Relaxed structures from a DFT study of the aqueous cleavage of the Si-Ge bond of SiH(OH)2-GeH3 (a cluster model of SiGe) by HF; 3 further explicit waters

They can include metastable forms and fragments. Learned potentials proposed many of the starting structures.

The reactants' complex (1 F, 1 Ge, 13 H, 5 O and 1 Si atoms, singlet), relaxed in B3LYP-D4 in a continuum of water:
21
pbc="F F F"
O 1.887 1.017 -0.645
Si 0.902 1.477 0.596
O -0.702 1.396 0.174
Ge 1.265 0.121 2.537
F 1.642 -1.562 -1.367
O -1.8 -1.057 0.722
O -0.703 -1.559 -1.746
O -1.249 0.966 -2.55
H 1.879 0.07 -0.918
H 1.206 2.909 0.802
H -1.18 0.561 0.406
H 0.442 0.63 3.74
H 2.753 0.115 2.948
H 0.844 -1.34 2.267
H -1.053 1.307 -1.649
H -1.136 -1.509 -0.858
H -1.361 -1.469 1.485
H -0.907 -0.675 -2.159
H 0.589 -1.583 -1.541
H -2.752 -1.169 0.876
H -0.567 1.354 -3.12

The products' complex (1 F, 1 Ge, 13 H, 5 O and 1 Si atoms, singlet), relaxed in B3LYP-D4 in a continuum of water:
21
pbc="F F F"
O 1.791 -1.295 1.758
Si 0.717 -0.156 2.152
O -0.655 -0.339 1.293
Ge 0.253 1.555 -1.863
F 1.313 1.317 1.819
O -0.836 -2.058 -0.88
O 1.886 -2.263 -0.708
O -2.384 1.652 1.063
H -0.852 -1.436 -0.117
H 0.513 -0.17 3.604
H -1.323 0.403 1.217
H -1 0.73 -2.201
H -0.094 2.592 -0.781
H 0.736 2.287 -3.129
H 1.867 -1.646 0.82
H 0.914 -2.235 -0.901
H -1.098 -1.517 -1.64
H 1.365 0.625 -1.353
H 2.273 -1.597 -1.298
H -3.282 1.36 0.84
H -2.103 2.192 0.305

An intermediate (1 F, 1 Ge, 13 H, 5 O and 1 Si atoms, singlet), relaxed in B3LYP-D4 in a continuum of water:
21
pbc="F F F"
O -0.849 -1.741 -0.036
Si -1.889 -0.368 0.045
O -1.269 0.073 1.656
Ge -1.071 1.692 -0.884
F -2.492 -0.769 -1.577
O 1.31 0.462 2.086
O 2.319 -0.049 -1.897
O 1.655 -1.284 0.283
H -0.981 -2.255 -0.848
H -3.262 -0.608 0.569
H -1.6 -0.498 2.366
H -0.248 1.443 -2.18
H -0.161 2.544 0.036
H -2.221 2.634 -1.332
H 1.579 0.543 -2.121
H 0.311 0.379 2.007
H 1.532 0.171 2.984
H 0.665 -1.528 0.146
H 3.086 0.538 -1.792
H 1.95 -0.795 -0.562
H 1.637 -0.583 1.049

An intermediate (1 F, 1 Ge, 13 H, 5 O and 1 Si atoms, singlet), relaxed in B3LYP-D4 in a continuum of water:
21
pbc="F F F"
O 2.014 -0.908 -0.125
Si 1.679 -0.471 -1.643
O 0.415 0.562 -1.798
Ge -0.079 2.476 1.219
F 1.18 -1.745 -2.503
O 0.192 -2.009 1.561
O -1.728 -0.225 1.186
O -2.185 -0.325 -1.342
H 1.342 -1.304 0.487
H 2.912 0.028 -2.256
H 0.402 1.368 -1.235
H -0.611 3.959 1.404
H 1.288 2.661 2.006
H 0.552 2.727 -0.235
H -1.211 0.711 1.274
H -1.294 -0.054 -1.662
H 0.51 -2.072 2.477
H -1.964 -0.31 0.189
H -1.038 -0.933 1.375
H -0.051 -2.916 1.31
H -2.325 -1.22 -1.689

An intermediate (1 F, 1 Ge, 13 H, 5 O and 1 Si atoms, singlet), relaxed in B3LYP-D4 in a continuum of water:
21
pbc="F F F"
O -0.299 -0.573 -1.526
Si -1.239 -0.85 -0.147
O -0.645 0.906 0.504
Ge -0.208 -1.889 1.749
F -1.831 -2.36 -0.725
O -1.472 2.961 -0.98
O 2.419 -0.148 -1.322
O 1.938 1.245 0.957
H -0.399 -1.272 -2.192
H -2.586 -0.241 -0.113
H -0.955 1.679 -0.05
H 0.61 -0.949 2.661
H 0.744 -3.016 1.282
H -1.276 -2.566 2.641
H -2.39 3.21 -0.788
H -1.47 2.735 -1.924
H 1.458 -0.343 -1.436
H 2.84 -1.013 -1.207
H 2.262 0.72 0.18
H 2.166 0.714 1.736
H 0.332 1.053 0.7
